Relaxed point defects in Mg3Al2Se6 (R-3m)

Each is one defect in a periodic cell, named by the atoms that it adds and removes. Nearby atoms may have rearranged, and its site needn't be the most stable one. Unless it was free, the lattice is the bulk crystal's, which may come from another functional.

One Mg vacancy (Al14Mg20Se42, net moment 1 μB), relaxed in r2SCAN+rVV10:
76
Lattice="-1.9347 10.0532 0 -7.7389 -6.7021 0 -1.9347 1.117 19.1894" pbc="T T T"
Se -7.751 -4.471 1.576
Se -5.815 -1.133 1.578
Se -1.943 -1.1 1.578
Se -7.739 2.234 1.576
Se -3.866 2.245 1.576
Se -5.786 5.583 1.578
Se -1.927 5.576 1.576
Mg -7.743 -2.237 3.161
Mg -3.87 -2.234 3.158
Mg -5.803 1.113 3.154
Mg -1.937 1.121 3.162
Mg -7.738 4.472 3.155
Mg -3.866 4.467 3.161
Mg -1.94 7.819 3.155
Se -5.805 -3.352 4.585
Se -7.741 0.001 4.582
Se -3.872 0 4.585
Se -5.805 3.349 4.581
Se -9.673 3.352 4.583
Se -1.936 3.352 4.593
Se -3.871 6.703 4.584
Al -5.803 -3.353 6.871
Al -7.738 0 6.868
Al -3.87 0.001 6.871
Al -9.672 3.35 6.87
Al -5.803 3.351 6.868
Al -1.934 3.351 6.878
Al -3.866 6.702 6.871
Se -7.736 -2.233 7.925
Se -9.671 1.116 7.923
Se -5.804 1.118 7.923
Se -1.934 1.115 7.925
Se -7.737 4.467 7.923
Se -3.871 4.469 7.925
Se -5.802 7.819 7.922
Se -9.673 3.351 11.221
Se -5.809 -3.351 11.257
Se -7.736 0.005 11.257
Se -3.867 -0.004 11.256
Se -1.938 3.348 11.262
Se -5.805 3.356 11.262
Se -3.864 6.7 11.263
Al -7.743 -2.23 12.301
Al -9.669 1.129 12.321
Al -5.798 1.119 12.301
Al -1.927 1.108 12.321
Al -7.75 4.466 12.321
Al -3.869 4.468 12.315
Al -5.805 7.813 12.301
Se -7.775 -2.172 14.594
Se -1.773 1.003 14.607
Se -5.732 1.116 14.594
Se -9.657 1.314 14.607
Se -7.918 4.383 14.607
Se -3.87 4.468 14.612
Se -5.841 7.756 14.594
Mg -9.637 -3.422 16.018
Mg -3.791 -0.043 16.033
Mg -7.742 0.089 16.034
Mg -5.885 3.354 16.019
Mg -7.816 6.654 16.034
Mg -3.828 6.77 16.018
Se -9.686 -1.103 17.585
Se -5.805 -1.117 17.586
Se -3.853 2.237 17.585
Se -5.812 5.569 17.585
Se -7.677 2.204 17.665
Se -9.68 5.655 17.665
Se -3.928 8.897 17.665
Mg -9.672 1.148 19.137
Mg -11.583 4.45 19.137
Mg -7.768 4.454 19.137
Mg -7.731 -2.24 19.18
Mg -5.815 1.113 19.18
Mg -3.87 4.468 19.183
Mg -5.804 7.829 19.18
